Relaxed surfaces of AgPt4 (I4/m)

Miller indices refer to the conventional cell with roughly a = 6.3 Å, c = 4.0 Å. A slab's termination, or an adsorbate's site, needn't be the most stable one. Unless it was free, the lattice is the bulk crystal's, which may come from another functional.

A (121) slab (6 Ag and 24 Pt atoms), relaxed in r2SCAN:
30
Lattice="4.9003 0 0 2.2534 6.9557 0 0 0 25.9304" pbc="T T F"
Ag 4.123 1.596 6.974
Pt 4.086 4.421 7.248
Pt 1.664 0.201 7.316
Pt 1.665 2.979 7.288
Pt 6.505 5.687 7.311
Pt 3.349 0.182 9.463
Pt 0.808 1.464 9.546
Pt 3.205 2.902 9.505
Ag 5.645 4.301 9.573
Pt 3.201 5.649 9.586
Ag 4.906 0.019 11.84
Pt 2.47 1.379 11.789
Pt 4.819 2.815 11.761
Pt 2.327 4.145 11.861
Pt 4.7 5.598 11.856
Pt 3.933 1.309 14.141
Ag 1.497 2.669 14.09
Pt 3.956 4.046 14.075
Pt 6.329 5.499 14.069
Pt 3.837 6.829 14.169
Pt 5.455 3.995 16.345
Pt 0.694 1.225 16.384
Ag 3.011 5.343 16.358
Pt 5.451 6.742 16.426
Pt 3.053 2.506 16.467
Pt 4.739 2.487 18.615
Pt 2.151 3.957 18.62
Pt 6.991 6.665 18.642
Pt 4.57 5.223 18.682
Ag 2.279 1.092 18.957

A (101) slab (10 Ag and 40 Pt atoms), relaxed in r2SCAN:
50
Lattice="6.3769 0 0 0 7.4423 0 0 0 30.8388" pbc="T T F"
Ag 6.309 7.328 7.17
Pt 0.597 2.573 8.028
Pt 3.814 6.288 8.057
Pt 4.485 1.543 8.492
Pt 1.315 5.235 8.486
Pt 5.11 4.158 8.924
Pt 1.986 0.474 8.961
Pt 2.613 3.098 9.692
Pt 5.772 6.73 9.845
Ag 0.008 1.957 10.554
Ag 3.173 5.691 10.579
Pt 3.831 0.899 11.101
Pt 0.662 4.587 11.124
Pt 4.437 3.534 11.763
Pt 1.247 7.258 11.789
Pt 1.977 2.401 12.439
Pt 5.16 6.104 12.473
Pt 5.691 1.287 13.139
Pt 2.504 5.006 13.159
Ag 3.187 0.233 13.761
Ag 6.373 3.943 13.774
Pt 3.862 2.889 14.419
Pt 0.674 6.609 14.432
Pt 1.245 1.807 15.058
Pt 4.428 5.526 15.069
Pt 5.137 0.644 15.769
Pt 1.944 4.363 15.781
Pt 5.703 3.281 16.42
Pt 2.515 7.003 16.406
Ag 3.192 2.227 17.065
Ag 0.001 5.938 17.078
Pt 0.684 1.164 17.68
Pt 3.875 4.884 17.7
Pt 4.406 0.066 18.366
Pt 1.212 3.77 18.4
Pt 1.942 6.355 19.05
Pt 5.129 2.636 19.076
Pt 2.526 1.583 19.715
Pt 5.734 5.271 19.738
Ag 0.016 0.48 20.26
Ag 3.181 4.213 20.285
Pt 3.793 6.882 20.994
Pt 0.575 3.072 21.147
Pt 4.455 2.012 21.915
Pt 1.202 5.697 21.877
Pt 5.08 4.628 22.347
Pt 1.873 0.935 22.353
Pt 2.592 3.597 22.811
Pt 5.751 7.324 22.782
Ag 3.257 6.284 23.669
